Relaxed crystal structures

Ba3CrO5 (I4/mcm), relaxed in r2SCAN:
{"group": "I4/mcm", "cell": {"a": 7.286, "c": 11.715}, "sites": [["Ba", "4a", 0, 0, 0.25], ["Ba", "8h", 0.1801, 0.6801, 0], ["Cr", "4b", 0, 0.5, 0.25], ["O", "4c", 0, 0, 0], ["O", "16l", 0.1355, 0.6355, 0.3423]]}

Ba2VO4 (P21/c), relaxed in r2SCAN:
{"group": "P2_1/c", "cell": {"a": 6.123, "b": 7.689, "c": 11.635, "beta": 117.96}, "sites": [["Ba", "4e", 0.0274, 0.0044, 0.3033], ["Ba", "4e", 0.3171, 0.6561, 0.5757], ["V", "4e", 0.3395, 0.2192, 0.5814], ["O", "4e", 0.1422, 0.1786, 0.1354], ["O", "4e", 0.245, 0.1737, 0.9266], ["O", "4e", 0.292, 0.5075, 0.0838], ["O", "4e", 0.3366, 0.7398, 0.333]]}

Ba2MnO3 (C2/c), relaxed in r2SCAN:
{"group": "C2/c", "cell": {"a": 5.687, "b": 11.604, "c": 12.706, "beta": 94.02}, "sites": [["Ba", "8f", 0.2261, 0.2035, 0.3508], ["Ba", "8f", 0.2334, 0.1041, 0.9276], ["Mn", "8f", 0.2004, 0.4958, 0.8258], ["O", "4e", 0, 0.0005, 0.25], ["O", "4e", 0, 0.3867, 0.25], ["O", "8f", 0.201, 0.3306, 0.8675], ["O", "8f", 0.2386, 0.0946, 0.5405]]}

Ba2MnO3 (C2/c), relaxed in HSE06:
{"group": "C2/c", "cell": {"a": 5.854, "b": 11.559, "c": 12.641, "beta": 93.63}, "sites": [["Ba", "8f", 0.2313, 0.2059, 0.3498], ["Ba", "8f", 0.2341, 0.1048, 0.9263], ["Mn", "8f", 0.2174, 0.4969, 0.8325], ["O", "4e", 0, 0.0067, 0.25], ["O", "4e", 0, 0.3945, 0.25], ["O", "8f", 0.1792, 0.3272, 0.869], ["O", "8f", 0.2231, 0.0981, 0.5357]]}

Ba2V3O9 (P21), relaxed in r2SCAN:
{"group": "P2_1", "cell": {"a": 8.337, "b": 5.882, "c": 9.362, "beta": 114.53}, "sites": [["Ba", "2a", 0.2044, 0, 0.09], ["Ba", "2a", 0.2038, 0.5312, 0.7326], ["V", "2a", 0.0839, 0.5013, 0.309], ["V", "2a", 0.4861, 0.5058, 0.1837], ["V", "2a", 0.4761, 0.2269, 0.4905], ["O", "2a", 0.0098, 0.7383, 0.2002], ["O", "2a", 0.0181, 0.2816, 0.1813], ["O", "2a", 0.0164, 0.9655, 0.5717], ["O", "2a", 0.2771, 0.5122, 0.0494], ["O", "2a", 0.3231, 0.5053, 0.4254], ["O", "2a", 0.3375, 0.0121, 0.4246], ["O", "2a", 0.3789, 0.99, 0.9068], ["O", "2a", 0.482, 0.7598, 0.7014], ["O", "2a", 0.4742, 0.2537, 0.7014]]}

Ba2CoO4 (Pnma), relaxed in r2SCAN:
{"group": "Pnma", "cell": {"a": 7.632, "b": 5.874, "c": 10.486}, "sites": [["Ba", "4c", 0.0113, 0.25, 0.1901], ["Ba", "4c", 0.3516, 0.25, 0.9222], ["Co", "4c", 0.2757, 0.25, 0.5775], ["O", "4c", 0.0085, 0.25, 0.916], ["O", "4c", 0.1913, 0.25, 0.4164], ["O", "8d", 0.1833, 0.0015, 0.6482]]}

Ba2CrO4 (P21/c), relaxed in r2SCAN:
{"group": "P2_1/c", "cell": {"a": 5.963, "b": 7.636, "c": 11.806, "beta": 117.7}, "sites": [["Ba", "4e", 0.0368, 0.0027, 0.3038], ["Ba", "4e", 0.3167, 0.1533, 0.0746], ["Cr", "4e", 0.336, 0.7187, 0.0801], ["O", "4e", 0.148, 0.6786, 0.6408], ["O", "4e", 0.2168, 0.6849, 0.4244], ["O", "4e", 0.3012, 0.0086, 0.5766], ["O", "4e", 0.346, 0.2154, 0.8359]]}
